Relaxed surfaces of Lu2Ru2O7 (Fd-3m)

Miller indices refer to the conventional cell with roughly a = 10.1 Å. A slab's termination, or an adsorbate's site, needn't be the most stable one. Unless it was free, the lattice is the bulk crystal's, which may come from another functional.

A (211) slab (16 Lu, 56 O and 16 Ru atoms), relaxed in r2SCAN with the first 32 atoms held:
88
Lattice="7.1086 0 0 0 17.4084 0 0 0 23.4535" pbc="T T F"
O 0 0.505 9.153
O 0 13.561 9.153
Lu 0.017 2.895 9.456
Ru 3.562 2.895 9.456
O 3.554 9.423 9.456
Lu 3.537 11.599 9.456
Ru 7.101 11.599 9.456
O 3.554 13.775 9.456
O 0 5.285 9.759
O 0 9.637 9.759
O 2.024 3.821 10.339
O 5.07 3.833 10.331
O 2.039 16.889 10.331
O 5.085 16.877 10.339
Ru 1.777 5.802 10.477
Ru 5.331 5.789 10.486
Lu 1.777 14.486 10.491
Lu 5.331 14.514 10.472
O 1.516 7.758 10.632
O 5.578 7.77 10.624
O 1.531 12.123 10.624
O 5.593 12.11 10.632
O 3.554 1.954 11.204
O 3.554 6.306 11.204
O 0 2.168 11.507
Ru 0.008 8.696 11.507
Lu 3.572 8.696 11.507
O 0 15.225 11.507
Ru 3.546 17.401 11.507
Lu 7.091 17.401 11.507
O 3.554 11.087 11.81
O 3.554 15.439 11.81
O 1.144 13.853 5.975
O 5.581 13.903 6.426
O 5.781 0.262 6.624
O 1.564 0.567 6.639
Lu 1.986 2.642 6.786
Ru 1.373 12.306 7.011
O 3.192 12.487 7.221
O 0.346 3.717 7.321
O 3.576 7.858 7.286
O 7.106 7.941 7.409
Ru 7.049 14.376 7.382
Lu 3.729 14.623 7.479
Lu 7.092 5.817 7.636
Ru 3.537 5.985 7.567
O 3.429 4.016 7.686
O 3.611 16.769 8.02
O 1.537 15.358 8.15
O 1.493 10.808 8.197
Ru 5.403 0.056 8.272
O 5.611 11.045 8.322
O 5.695 15.43 8.384
Ru 1.777 17.337 8.374
O 5.226 6.208 8.52
O 1.864 6.257 8.525
Lu 1.749 8.613 8.479
Lu 5.41 8.8 8.452
O 2.027 1.905 8.73
O 5.033 1.924 8.706
O 5.582 9.686 12.233
O 1.477 9.668 12.257
O 5.418 5.334 12.438
O 1.672 5.383 12.443
Lu 1.856 2.792 12.511
Lu 5.304 2.98 12.484
O 2.059 0.546 12.642
Ru 5.332 11.662 12.589
O 2.14 13.571 12.578
Ru 1.848 11.537 12.691
O 5.047 0.785 12.765
O 5.091 13.641 12.811
O 0.057 12.233 12.941
Lu 3.537 5.774 13.326
O 6.984 7.575 13.276
Ru 7.092 5.606 13.397
Lu 0.174 14.379 13.486
O 3.552 3.651 13.554
O 3.901 7.875 13.642
Ru 3.496 14.622 13.581
O 0.021 3.733 13.678
O 6.749 16.516 13.741
Ru 4.928 16.692 13.944
Lu 5.541 8.949 14.177
O 5.12 11.024 14.324
O 2.227 11.332 14.338
O 2.031 15.087 14.544
O 4.708 15.146 14.983

A (211) slab (16 Lu, 56 O and 16 Ru atoms), relaxed in r2SCAN with the first 28 atoms held:
88
Lattice="7.1086 0 0 0 17.4084 0 0 0 23.4535" pbc="T T F"
O 1.144 13.853 5.973
O 5.581 13.903 6.424
O 5.781 0.262 6.622
O 1.564 0.567 6.637
Lu 1.986 2.642 6.784
Ru 1.373 12.306 7.009
O 3.192 12.487 7.219
O 0.346 3.717 7.319
O 3.576 7.858 7.284
O 7.106 7.941 7.407
Ru 7.049 14.376 7.38
Lu 3.729 14.623 7.477
Lu 7.092 5.817 7.634
Ru 3.537 5.985 7.565
O 3.429 4.016 7.685
O 3.611 16.769 8.018
O 1.537 15.358 8.148
O 1.493 10.808 8.195
Ru 5.403 0.056 8.27
O 5.611 11.045 8.32
Lu 5.41 8.8 8.45
O 5.695 15.43 8.382
Ru 1.777 17.337 8.372
O 5.226 6.208 8.518
O 1.864 6.257 8.523
Lu 1.749 8.613 8.477
O 2.027 1.905 8.728
O 5.033 1.924 8.704
O 7.098 0.473 9.144
O 7 13.564 9.121
Lu 6.989 2.829 9.375
Ru 3.577 2.924 9.449
Ru 0 11.571 9.384
Lu 3.677 11.627 9.416
O 3.566 9.449 9.529
O 3.657 13.865 9.461
O 7.105 5.221 9.808
O 0.052 9.625 9.786
O 5.052 3.897 10.341
O 2.093 16.884 10.342
O 2.071 3.868 10.397
Lu 1.764 14.385 10.366
Ru 1.777 5.802 10.466
Ru 5.334 5.828 10.47
O 5.652 7.749 10.523
O 1.55 12.102 10.463
O 1.508 7.73 10.586
O 5.622 12.169 10.601
Lu 5.3 14.664 10.592
O 5.095 16.952 10.583
O 3.552 6.417 11.12
O 3.611 2.005 11.174
O 7.068 2.155 11.403
Ru 0.031 8.675 11.498
O 0.113 15.15 11.456
Lu 0.169 17.393 11.497
Lu 3.442 8.806 11.574
Ru 3.514 0.088 11.655
O 3.536 11.13 11.788
O 3.361 15.48 11.881
O 5.579 9.689 12.185
O 1.474 9.651 12.282
O 5.418 5.387 12.419
O 1.672 5.455 12.439
Lu 1.819 2.902 12.471
Lu 5.299 3.015 12.477
Ru 5.337 11.689 12.527
O 2.148 13.534 12.537
O 1.981 0.672 12.671
Ru 1.84 11.558 12.67
O 5.095 13.689 12.731
O 0.058 12.25 12.881
O 4.833 0.935 13.022
Lu 3.547 5.844 13.276
O 6.977 7.594 13.276
Ru 7.085 5.641 13.39
Lu 0.178 14.391 13.448
O 3.532 3.728 13.506
O 0.025 3.752 13.623
Ru 3.467 14.583 13.584
O 6.692 16.538 13.586
O 3.883 7.935 13.652
Ru 4.862 16.684 13.915
Lu 5.543 9.001 14.148
O 5.123 11.069 14.274
O 2.21 11.325 14.314
O 2 15.016 14.564
O 4.73 15.115 14.931

A (211) slab with H2O added as an adsorbate (2 H, 16 Lu, 57 O and 16 Ru atoms), relaxed in r2SCAN with the first 28 atoms held:
91
Lattice="7.1086 0 0 0 17.4084 0 0 0 23.4535" pbc="T T F"
O 1.144 13.853 5.973
O 5.581 13.903 6.424
O 5.781 0.262 6.622
O 1.564 0.567 6.637
Lu 1.986 2.642 6.784
Ru 1.373 12.306 7.009
O 3.192 12.487 7.219
O 0.346 3.717 7.319
O 3.576 7.858 7.284
O 7.106 7.941 7.407
Ru 7.049 14.376 7.38
Lu 3.729 14.623 7.477
Lu 7.092 5.817 7.634
Ru 3.537 5.985 7.565
O 3.429 4.016 7.685
O 3.611 16.769 8.018
O 1.537 15.358 8.148
O 1.493 10.808 8.195
Ru 5.403 0.056 8.27
O 5.611 11.045 8.32
Lu 5.41 8.8 8.45
O 5.695 15.43 8.382
Ru 1.777 17.337 8.372
O 5.226 6.208 8.518
O 1.864 6.257 8.523
Lu 1.749 8.613 8.477
O 2.027 1.905 8.728
O 5.033 1.924 8.704
O 7.097 0.471 9.145
O 7.002 13.565 9.12
Lu 6.991 2.829 9.378
Lu 3.676 11.624 9.409
Ru 7.108 11.572 9.38
Ru 3.577 2.923 9.45
O 3.568 9.45 9.533
O 3.651 13.864 9.46
O 7.105 5.223 9.809
O 0.051 9.631 9.787
O 5.054 3.897 10.337
O 2.087 16.882 10.344
O 2.073 3.867 10.398
Lu 1.76 14.396 10.366
Ru 1.778 5.801 10.469
Ru 5.332 5.829 10.471
O 5.639 7.761 10.529
O 1.548 12.098 10.469
O 1.5 7.722 10.581
O 5.624 12.172 10.594
Lu 5.295 14.669 10.582
O 5.089 16.948 10.582
O 3.553 6.423 11.123
O 3.613 2.002 11.174
O 7.071 2.15 11.402
Ru 0.041 8.674 11.496
O 0.102 15.143 11.457
Lu 0.163 17.391 11.505
Lu 3.506 8.793 11.589
Ru 3.511 0.086 11.658
O 3.555 11.14 11.782
O 3.344 15.479 11.883
O 5.615 9.71 12.217
O 1.519 9.629 12.271
O 5.419 5.373 12.413
O 1.686 5.451 12.443
Lu 1.824 2.903 12.477
Lu 5.302 3.013 12.479
Ru 5.316 11.708 12.525
O 2.123 13.531 12.534
Ru 1.831 11.552 12.626
O 1.981 0.668 12.675
O 5.065 13.686 12.716
O 0.023 12.221 12.9
O 4.841 0.925 13.015
O 6.97 7.57 13.203
Lu 3.562 5.848 13.289
Ru 7.094 5.636 13.367
Lu 0.165 14.369 13.445
O 3.538 3.722 13.51
O 0.03 3.745 13.618
Ru 3.439 14.581 13.587
O 6.686 16.519 13.592
O 3.911 7.925 13.683
Ru 4.854 16.673 13.906
Lu 5.586 9.071 14.22
O 5.024 11.11 14.26
O 2.108 11.323 14.328
O 1.975 15.012 14.565
H 1.093 8.705 14.701
O 4.709 15.108 14.926
H 1.097 10.2 15.017
O 0.579 9.361 15.198

A (211) slab with H2O added as an adsorbate (2 H, 16 Lu, 57 O and 16 Ru atoms), relaxed in r2SCAN with the first 28 atoms held:
91
Lattice="7.1086 0 0 0 17.4084 0 0 0 23.4535" pbc="T T F"
O 1.144 13.853 5.973
O 5.581 13.903 6.424
O 5.781 0.262 6.622
O 1.564 0.567 6.637
Lu 1.986 2.642 6.784
Ru 1.373 12.306 7.009
O 3.192 12.487 7.219
O 0.346 3.717 7.319
O 3.576 7.858 7.284
O 7.106 7.941 7.407
Ru 7.049 14.376 7.38
Lu 3.729 14.623 7.477
Lu 7.092 5.817 7.634
Ru 3.537 5.985 7.565
O 3.429 4.016 7.685
O 3.611 16.769 8.018
O 1.537 15.358 8.148
O 1.493 10.808 8.195
Ru 5.403 0.056 8.27
O 5.611 11.045 8.32
Lu 5.41 8.8 8.45
O 5.695 15.43 8.382
Ru 1.777 17.337 8.372
O 5.226 6.208 8.518
O 1.864 6.257 8.523
Lu 1.749 8.613 8.477
O 2.027 1.905 8.728
O 5.033 1.924 8.704
O 7.096 0.473 9.143
O 7.006 13.566 9.127
Lu 6.989 2.823 9.372
Ru 3.577 2.924 9.447
Ru 0.003 11.572 9.386
Lu 3.677 11.627 9.416
O 3.566 9.449 9.528
O 3.666 13.866 9.463
O 7.102 5.22 9.807
O 0.053 9.625 9.787
O 5.049 3.891 10.347
O 2.071 16.891 10.341
O 2.067 3.87 10.387
Lu 1.778 14.4 10.366
Ru 1.773 5.801 10.465
Ru 5.331 5.819 10.472
O 5.651 7.746 10.525
O 1.555 12.108 10.467
O 1.508 7.73 10.585
O 5.628 12.168 10.605
Lu 5.324 14.65 10.586
O 5.099 16.937 10.563
O 3.549 6.412 11.12
O 3.593 1.999 11.167
O 7.065 2.156 11.398
Ru 0.032 8.672 11.497
O 0.13 15.144 11.467
Lu 0.133 17.397 11.54
Ru 3.518 0.087 11.596
Lu 3.444 8.797 11.571
O 3.546 11.123 11.788
O 3.398 15.5 11.89
O 5.581 9.685 12.186
O 1.477 9.648 12.283
O 1.668 5.444 12.44
O 5.413 5.377 12.418
Lu 1.804 2.921 12.455
Lu 5.285 2.975 12.488
Ru 5.35 11.681 12.53
O 2.2 13.526 12.546
O 1.963 0.691 12.708
Ru 1.856 11.554 12.671
O 5.114 13.694 12.734
O 0.077 12.243 12.879
O 4.875 0.87 12.978
Lu 3.546 5.832 13.276
O 6.977 7.585 13.271
Ru 7.075 5.629 13.389
O 3.525 3.716 13.505
Lu 0.205 14.376 13.459
O 0.012 3.741 13.624
Ru 3.515 14.586 13.577
O 6.661 16.479 13.594
O 3.883 7.926 13.65
Lu 5.545 8.986 14.147
Ru 4.888 16.722 14.12
H 2.54 0.339 14.152
O 5.144 11.06 14.279
O 2.23 11.316 14.313
O 2.005 15.016 14.575
O 4.733 15.047 14.996
O 3.046 17.386 14.955
H 2.54 16.556 15.152

A (211) slab with H2O added as an adsorbate (2 H, 16 Lu, 57 O and 16 Ru atoms, net moment 2 μB), relaxed in r2SCAN with the first 28 atoms held:
91
Lattice="7.1086 0 0 0 17.4084 0 0 0 23.4535" pbc="T T F"
O 1.144 13.853 5.973
O 5.581 13.903 6.424
O 5.781 0.262 6.622
O 1.564 0.567 6.637
Lu 1.986 2.642 6.784
Ru 1.373 12.306 7.009
O 3.192 12.487 7.219
O 0.346 3.717 7.319
O 3.576 7.858 7.284
O 7.106 7.941 7.407
Ru 7.049 14.376 7.38
Lu 3.729 14.623 7.477
Lu 7.092 5.817 7.634
Ru 3.537 5.985 7.565
O 3.429 4.016 7.685
O 3.611 16.769 8.018
O 1.537 15.358 8.148
O 1.493 10.808 8.195
Ru 5.403 0.056 8.27
O 5.611 11.045 8.32
Lu 5.41 8.8 8.45
O 5.695 15.43 8.382
Ru 1.777 17.337 8.372
O 5.226 6.208 8.518
O 1.864 6.257 8.523
Lu 1.749 8.613 8.477
O 2.027 1.905 8.728
O 5.033 1.924 8.704
O 7.098 0.468 9.144
O 6.998 13.561 9.122
Lu 6.992 2.833 9.369
Lu 3.668 11.627 9.407
Ru 7.106 11.575 9.386
Ru 3.57 2.931 9.454
O 3.573 9.46 9.516
O 3.655 13.862 9.46
O 7.088 5.231 9.809
O 0.045 9.624 9.778
O 2.093 16.873 10.341
O 2.042 3.84 10.387
O 5.042 3.911 10.377
Lu 1.763 14.389 10.363
Ru 1.73 5.795 10.479
Ru 5.342 5.834 10.531
O 1.545 12.094 10.472
O 1.51 7.752 10.56
O 5.617 7.776 10.577
O 5.618 12.167 10.605
Lu 5.297 14.667 10.584
O 5.094 16.938 10.586
O 3.618 1.984 11.162
O 3.533 6.361 11.192
O 7.057 2.137 11.389
Ru 0.045 8.715 11.478
Lu 3.493 8.735 11.526
O 0.109 15.138 11.455
Lu 0.159 17.384 11.487
Ru 3.515 0.08 11.653
O 3.54 11.128 11.798
O 3.345 15.471 11.885
O 5.609 9.719 12.231
O 1.497 9.642 12.266
Lu 1.814 2.852 12.441
O 1.509 5.518 12.378
Lu 5.315 3.032 12.47
O 5.566 5.463 12.508
Ru 5.32 11.713 12.526
O 2.139 13.517 12.539
O 1.974 0.65 12.668
Ru 1.843 11.547 12.675
O 5.085 13.7 12.728
O 0.042 12.234 12.912
O 4.828 0.94 13.017
O 3.524 3.727 13.418
Lu 3.417 5.824 13.358
Lu 0.169 14.383 13.444
O 0.01 7.725 13.534
Ru 0.06 5.51 13.628
O 3.873 7.961 13.619
Ru 3.452 14.581 13.589
O 6.682 16.53 13.582
O 0.044 3.615 13.679
H 0.905 7.957 13.825
Ru 4.85 16.687 13.901
Lu 5.435 9.102 14.199
O 5.037 11.137 14.293
O 2.177 11.301 14.328
O 1.983 14.997 14.572
O 1.706 5.864 14.862
O 4.708 15.128 14.932
H 1.634 5.472 15.734

A (211) slab (16 Lu, 56 O and 16 Ru atoms, net moment 2 μB), relaxed in r2SCAN with the first 28 atoms held:
88
Lattice="7.1086 0 0 0 17.4084 0 0 0 23.4535" pbc="T T F"
O 1.144 13.853 5.973
O 5.581 13.903 6.424
O 5.781 0.262 6.622
O 1.564 0.567 6.637
Lu 1.986 2.642 6.784
Ru 1.373 12.306 7.009
O 3.192 12.487 7.219
O 0.346 3.717 7.319
O 3.576 7.858 7.284
O 7.106 7.941 7.407
Ru 7.049 14.376 7.38
Lu 3.729 14.623 7.477
Lu 7.092 5.817 7.634
Ru 3.537 5.985 7.565
O 3.429 4.016 7.685
O 3.611 16.769 8.018
O 1.537 15.358 8.148
O 1.493 10.808 8.195
Ru 5.403 0.056 8.27
O 5.611 11.045 8.32
Lu 5.41 8.8 8.45
O 5.695 15.43 8.382
Ru 1.777 17.337 8.372
O 5.226 6.208 8.518
O 1.864 6.257 8.523
Lu 1.749 8.613 8.477
O 2.027 1.905 8.728
O 5.033 1.924 8.704
O 7.098 0.468 9.149
O 7 13.561 9.122
Lu 6.992 2.822 9.366
Lu 3.678 11.629 9.403
Ru 7.108 11.567 9.391
Ru 3.571 2.929 9.463
O 3.573 9.455 9.529
O 3.658 13.863 9.46
O 0.002 5.217 9.786
O 0.046 9.626 9.799
O 2.099 16.875 10.344
O 2.075 3.838 10.429
O 5.055 3.898 10.365
Lu 1.764 14.379 10.363
Ru 1.752 5.797 10.489
Ru 5.365 5.828 10.462
O 5.662 7.744 10.539
O 1.55 12.097 10.47
O 1.51 7.75 10.574
O 5.618 12.167 10.604
Lu 5.304 14.652 10.589
O 5.099 16.942 10.601
O 3.561 6.38 11.12
O 3.628 1.986 11.18
O 7.06 2.143 11.406
Ru 0.045 8.677 11.517
O 0.115 15.141 11.457
Lu 0.171 17.378 11.487
Lu 3.44 8.816 11.558
Ru 3.518 0.075 11.66
O 3.533 11.128 11.798
O 3.359 15.47 11.885
O 5.571 9.688 12.198
O 1.48 9.655 12.295
O 5.523 5.429 12.415
Lu 1.816 2.854 12.457
Lu 5.306 2.993 12.473
O 1.546 5.562 12.453
Ru 5.332 11.69 12.531
O 2.146 13.527 12.54
O 1.972 0.658 12.672
Ru 1.84 11.558 12.684
O 5.095 13.689 12.734
O 0.054 12.245 12.888
O 4.813 0.939 13.051
Lu 3.532 5.872 13.191
O 3.524 3.779 13.439
Ru 7.084 5.65 13.436
O 6.966 7.608 13.355
Lu 0.176 14.386 13.448
O 0.034 3.741 13.636
Ru 3.466 14.575 13.587
O 6.681 16.532 13.581
O 3.869 7.923 13.654
Ru 4.857 16.68 13.932
Lu 5.514 9.019 14.16
O 5.11 11.088 14.284
O 2.206 11.339 14.33
O 1.996 15.013 14.565
O 4.723 15.106 14.94

A (211) slab with NH3 added as an adsorbate (3 H, 16 Lu, 1 N, 56 O and 16 Ru atoms), relaxed in r2SCAN with the first 28 atoms held:
92
Lattice="7.1086 0 0 0 17.4084 0 0 0 23.4535" pbc="T T F"
O 1.144 13.853 5.973
O 5.581 13.903 6.424
O 5.781 0.262 6.622
O 1.564 0.567 6.637
Lu 1.986 2.642 6.784
Ru 1.373 12.306 7.009
O 3.192 12.487 7.219
O 0.346 3.717 7.319
O 3.576 7.858 7.284
O 7.106 7.941 7.407
Ru 7.049 14.376 7.38
Lu 3.729 14.623 7.477
Lu 7.092 5.817 7.634
Ru 3.537 5.985 7.565
O 3.429 4.016 7.685
O 3.611 16.769 8.018
O 1.537 15.358 8.148
O 1.493 10.808 8.195
Ru 5.403 0.056 8.27
O 5.611 11.045 8.32
Lu 5.41 8.8 8.45
O 5.695 15.43 8.382
Ru 1.777 17.337 8.372
O 5.226 6.208 8.518
O 1.864 6.257 8.523
Lu 1.749 8.613 8.477
O 2.027 1.905 8.728
O 5.033 1.924 8.704
O 7.098 0.472 9.145
O 7.002 13.566 9.121
Lu 6.991 2.83 9.377
Ru 0 11.573 9.381
Lu 3.676 11.624 9.412
Ru 3.578 2.923 9.45
O 3.567 9.449 9.535
O 3.654 13.864 9.46
O 7.105 5.222 9.809
O 0.052 9.629 9.783
O 5.053 3.896 10.339
O 2.091 16.884 10.344
O 2.073 3.866 10.397
Lu 1.762 14.389 10.366
Ru 1.778 5.802 10.467
Ru 5.333 5.829 10.47
O 5.644 7.756 10.521
O 1.546 12.1 10.47
O 1.503 7.724 10.582
O 5.623 12.174 10.596
Lu 5.299 14.664 10.586
O 5.092 16.949 10.584
O 3.553 6.423 11.122
O 3.613 2.003 11.175
O 7.07 2.153 11.404
Ru 0.036 8.676 11.492
O 0.108 15.147 11.456
Lu 0.166 17.393 11.501
Lu 3.481 8.797 11.589
Ru 3.513 0.087 11.658
O 3.543 11.139 11.785
O 3.347 15.48 11.885
O 5.601 9.705 12.192
O 1.502 9.636 12.269
O 1.681 5.448 12.44
O 5.419 5.378 12.415
Lu 1.822 2.906 12.475
Lu 5.302 3.015 12.479
Ru 5.323 11.699 12.525
O 2.137 13.528 12.538
Ru 1.834 11.549 12.648
O 1.982 0.67 12.675
O 5.079 13.691 12.725
O 0.039 12.234 12.9
O 4.84 0.929 13.018
O 6.974 7.58 13.214
Lu 3.556 5.846 13.281
Ru 7.092 5.644 13.37
Lu 0.172 14.379 13.442
O 3.536 3.722 13.514
O 0.028 3.752 13.621
Ru 3.451 14.579 13.587
O 6.691 16.528 13.592
O 3.899 7.918 13.689
Ru 4.858 16.677 13.908
Lu 5.584 9.032 14.189
O 5.053 11.094 14.26
O 2.148 11.289 14.323
O 1.986 14.995 14.577
O 4.719 15.112 14.932
H 0.98 10.008 15.182
N 0.324 9.429 15.732
H 0.857 8.611 16.01
H 0.145 9.967 16.575

A (211) slab with NH3 added as an adsorbate (3 H, 16 Lu, 1 N, 56 O and 16 Ru atoms), relaxed in r2SCAN with the first 28 atoms held:
92
Lattice="7.1086 0 0 0 17.4084 0 0 0 23.4535" pbc="T T F"
O 1.144 13.853 5.973
O 5.581 13.903 6.424
O 5.781 0.262 6.622
O 1.564 0.567 6.637
Lu 1.986 2.642 6.784
Ru 1.373 12.306 7.009
O 3.192 12.487 7.219
O 0.346 3.717 7.319
O 3.576 7.858 7.284
O 7.106 7.941 7.407
Ru 7.049 14.376 7.38
Lu 3.729 14.623 7.477
Lu 7.092 5.817 7.634
Ru 3.537 5.985 7.565
O 3.429 4.016 7.685
O 3.611 16.769 8.018
O 1.537 15.358 8.148
O 1.493 10.808 8.195
Ru 5.403 0.056 8.27
O 5.611 11.045 8.32
Lu 5.41 8.8 8.45
O 5.695 15.43 8.382
Ru 1.777 17.337 8.372
O 5.226 6.208 8.518
O 1.864 6.257 8.523
Lu 1.749 8.613 8.477
O 2.027 1.905 8.728
O 5.033 1.924 8.704
O 7.098 0.478 9.146
O 7.006 13.556 9.116
Lu 6.996 2.83 9.376
Ru 3.577 2.929 9.446
Lu 3.7 11.626 9.445
Ru 7.102 11.562 9.381
O 3.571 9.45 9.516
O 3.657 13.861 9.464
O 7.089 5.233 9.808
O 0.051 9.614 9.794
Lu 1.766 14.458 10.346
O 2.085 16.882 10.345
O 2.049 3.845 10.355
O 5.046 3.904 10.358
Ru 1.742 5.798 10.449
Ru 5.33 5.834 10.512
O 1.55 12.108 10.468
O 1.515 7.729 10.595
O 5.635 7.759 10.553
O 5.672 12.175 10.636
Lu 5.294 14.673 10.6
O 5.094 16.964 10.57
O 3.524 6.365 11.144
O 3.608 2.013 11.174
O 7.068 2.175 11.421
Ru 0.039 8.672 11.511
O 0.098 15.161 11.454
Lu 0.151 17.4 11.514
Lu 3.479 8.822 11.573
Ru 3.523 0.098 11.656
O 3.57 11.121 11.759
O 3.38 15.489 11.866
O 1.477 9.693 12.235
O 5.625 9.714 12.212
O 1.535 5.342 12.334
Lu 1.828 2.89 12.441
O 5.549 5.431 12.448
Lu 5.317 3.065 12.483
Ru 1.78 11.616 12.473
O 2.108 13.569 12.471
Ru 5.351 11.692 12.557
O 1.982 0.666 12.67
O 5.084 13.691 12.733
O 4.845 0.948 13.007
O 0.035 12.224 13.099
Lu 3.43 5.84 13.318
O 7.035 7.596 13.333
O 3.532 3.735 13.45
Lu 0.176 14.387 13.459
Ru 0.088 5.65 13.552
O 3.93 7.942 13.601
Ru 3.447 14.578 13.566
O 6.685 16.544 13.595
O 0.027 3.765 13.742
Ru 4.844 16.684 13.887
Lu 5.553 9.006 14.156
O 4.971 11.035 14.294
O 2.256 11.437 14.314
H 3.229 11.304 14.393
O 1.992 14.992 14.568
N 1.711 5.933 14.911
O 4.709 15.127 14.915
H 1.579 6.817 15.393
H 1.64 5.205 15.616

A (211) slab (16 Lu, 56 O and 16 Ru atoms, net moment 2 μB), relaxed in r2SCAN with the first 28 atoms held:
88
Lattice="7.1086 0 0 0 17.4084 0 0 0 23.4535" pbc="T T F"
O 1.144 13.853 5.973
O 5.581 13.903 6.424
O 5.781 0.262 6.622
O 1.564 0.567 6.637
Lu 1.986 2.642 6.784
Ru 1.373 12.306 7.009
O 3.192 12.487 7.219
O 0.346 3.717 7.319
O 3.576 7.858 7.284
O 7.106 7.941 7.407
Ru 7.049 14.376 7.38
Lu 3.729 14.623 7.477
Lu 7.092 5.817 7.634
Ru 3.537 5.985 7.565
O 3.429 4.016 7.685
O 3.611 16.769 8.018
O 1.537 15.358 8.148
O 1.493 10.808 8.195
Ru 5.403 0.056 8.27
O 5.611 11.045 8.32
Lu 5.41 8.8 8.45
O 5.695 15.43 8.382
Ru 1.777 17.337 8.372
O 5.226 6.208 8.518
O 1.864 6.257 8.523
Lu 1.749 8.613 8.477
O 2.027 1.905 8.728
O 5.033 1.924 8.704
O 7.099 0.471 9.144
O 6.993 13.562 9.116
Lu 6.99 2.826 9.377
Ru 3.579 2.924 9.45
Lu 3.703 11.626 9.436
Ru 7.108 11.572 9.377
O 3.569 9.445 9.536
O 3.659 13.861 9.462
O 0.001 5.222 9.811
O 0.055 9.627 9.79
O 5.057 3.893 10.339
Lu 1.754 14.427 10.332
O 2.091 16.873 10.347
O 2.076 3.872 10.395
O 1.548 12.102 10.444
Ru 1.783 5.807 10.467
Ru 5.34 5.826 10.472
O 5.677 7.745 10.515
O 1.526 7.744 10.604
O 5.672 12.168 10.634
Lu 5.293 14.66 10.603
O 5.094 16.956 10.582
O 3.561 6.424 11.115
O 3.611 2.003 11.174
O 7.071 2.15 11.404
Ru 0.03 8.674 11.498
O 0.101 15.145 11.451
Lu 0.162 17.386 11.511
Lu 3.427 8.842 11.597
Ru 3.52 0.085 11.662
O 3.572 11.14 11.76
O 3.379 15.483 11.89
O 5.588 9.673 12.202
O 1.447 9.704 12.319
O 1.676 5.45 12.436
O 5.427 5.38 12.416
O 2.118 13.562 12.448
Lu 1.823 2.899 12.469
Lu 5.301 3.007 12.477
Ru 1.828 11.615 12.55
Ru 5.357 11.66 12.571
O 1.982 0.668 12.675
O 5.092 13.67 12.736
O 4.838 0.923 13.024
O 0.052 12.19 13.099
Lu 3.552 5.841 13.266
O 6.994 7.587 13.258
Ru 7.091 5.636 13.387
Lu 0.169 14.359 13.446
O 3.536 3.725 13.503
O 0.029 3.749 13.623
Ru 3.459 14.544 13.578
O 6.674 16.513 13.593
O 3.88 7.927 13.653
Ru 4.838 16.658 13.902
Lu 5.547 8.975 14.165
O 2.369 11.576 14.221
O 5.085 11.014 14.29
O 1.985 14.986 14.542
O 4.698 15.106 14.936
